Relaxed structures: In0.125Ga0.875As/In0.125Al0.4375Ga0.4375P on GaAs(001)

Each layer is strained to the substrate's lattice, and an alloy is one quasirandom cell.

Bulk In0.125Al0.4375Ga0.4375P, strained in its (001) plane (7 Al, 7 Ga, 2 In and 16 P atoms), relaxed in r2SCAN+rVV10:
32
Lattice="7.9917 0 0 0 7.9917 0 0 0 10.7149" pbc="T T T"
In 0.014 0.02 0.694
Ga 3.974 0.012 0.699
Al 0.021 3.98 0.69
Al 3.976 3.982 0.696
P 1.998 3.983 2.038
P 5.994 3.996 2.008
P 2.091 0.009 2.12
P 5.893 0 2.095
Al 2.013 2.011 3.377
Al 5.977 2.012 3.367
Ga 2.015 5.981 3.381
Al 5.979 5.98 3.369
P 0.011 1.996 4.66
P 3.985 2.011 4.683
P 0.001 5.995 4.687
P 3.998 5.983 4.709
Ga 0.015 0.014 6.003
Ga 3.982 0.015 6.006
Al 0.018 3.98 5.998
Ga 3.982 3.983 6.003
P 5.994 0.091 7.289
P 5.986 3.9 7.26
P 2.014 3.997 7.339
P 1.999 0 7.362
Ga 2.014 2.011 8.679
Al 5.975 2.012 8.677
Ga 2.018 5.982 8.684
In 5.975 5.979 8.684
P 3.992 1.996 10.047
P 7.99 2.097 9.96
P 0.1 5.899 10.046
P 3.899 5.995 10.128

A superlattice of the two layers (12 Al, 24 As, 29 Ga, 7 In and 24 P atoms), relaxed in r2SCAN:
96
Lattice="7.9917 0 0 0 7.9917 0 0 0 33.3414" pbc="T T T"
Ga 0.019 4.023 0.695
In 0.02 7.976 0.699
Ga 3.974 7.968 0.719
Ga 3.978 4.016 0.76
As 6.011 4.097 2.101
As 1.984 4.002 2.189
As 5.905 7.895 2.169
As 2.083 0.002 2.258
Ga 2.01 2.016 3.642
In 5.986 2.018 3.626
Ga 2.007 5.984 3.641
Ga 5.984 5.98 3.638
As 0.088 1.999 5.132
As 3.91 2.008 5.148
As -0.001 5.997 5.054
As 3.996 5.981 5.069
Ga 0.016 4.013 6.506
Ga 3.983 4.012 6.506
Ga 0.015 7.978 6.506
Ga 3.982 7.975 6.508
As 5.997 0.001 7.914
As 2.012 4.012 7.92
As 5.983 3.998 7.898
As 1.997 7.981 7.935
Ga 2.011 2.01 9.327
Ga 5.983 2.01 9.327
Ga 2.009 5.987 9.328
Ga 5.982 5.985 9.326
As 0.003 2.083 10.712
As 0.012 5.914 10.694
As 3.996 1.986 10.774
As 3.983 6.007 10.755
Ga 0.025 4.01 12.198
Ga 3.986 4.008 12.157
In 0.023 7.983 12.229
Ga 3.979 7.979 12.213
As 5.978 4.076 13.547
As 2.032 3.994 13.634
As 5.895 7.901 13.684
As 2.101 0.007 13.769
Ga 2.052 2.038 15.13
In 5.954 2.035 15.132
Ga 5.948 5.946 15.104
Ga 2.042 5.957 15.113
As 7.987 5.886 16.453
As 0.101 2.104 16.564
As 3.999 5.958 16.595
As 3.907 2.014 16.706
Al 0.017 4.026 18.03
In 0.009 7.959 18.003
Ga 3.979 7.955 18.039
Al 3.983 4.016 18.083
P 1.988 4.032 19.386
P 6.007 4.005 19.366
P 2.083 7.961 19.444
P 5.903 7.984 19.428
Al 2.008 2.007 20.672
Al 5.982 2.007 20.698
Al 5.983 5.986 20.72
Ga 2.009 5.988 20.755
P 0.018 1.994 21.979
P 3.977 2.01 21.993
P 7.986 5.997 22.041
P 4.002 5.984 22.055
Ga 0.013 0.02 23.331
Ga 3.98 0.022 23.333
Al 0.016 3.974 23.327
Ga 3.979 3.976 23.331
P 5.994 0.096 24.61
P 5.985 3.896 24.587
P 1.995 0.002 24.683
P 2.01 3.995 24.666
Ga 2.008 2.007 25.998
Al 5.977 2.007 25.996
Ga 2.011 5.986 26.005
In 5.977 5.983 26.005
P 3.991 1.987 27.348
P 7.986 2.09 27.281
P 0.098 5.904 27.379
P 3.896 6.006 27.441
In 0.01 0.027 28.747
Ga 3.97 0.021 28.736
Al 0.019 3.972 28.72
Al 3.975 3.975 28.686
P 2.021 3.958 30.032
P 5.968 3.988 30.005
P 5.884 0.005 30.145
P 2.095 0.023 30.17
Al 2.035 2.033 31.434
Al 5.951 2.037 31.398
Ga 2.037 5.948 31.357
Al 5.954 5.953 31.375
P 7.983 2.1 32.649
P 0.015 5.9 32.599
P 3.976 5.967 32.733
P 4 2.02 32.786
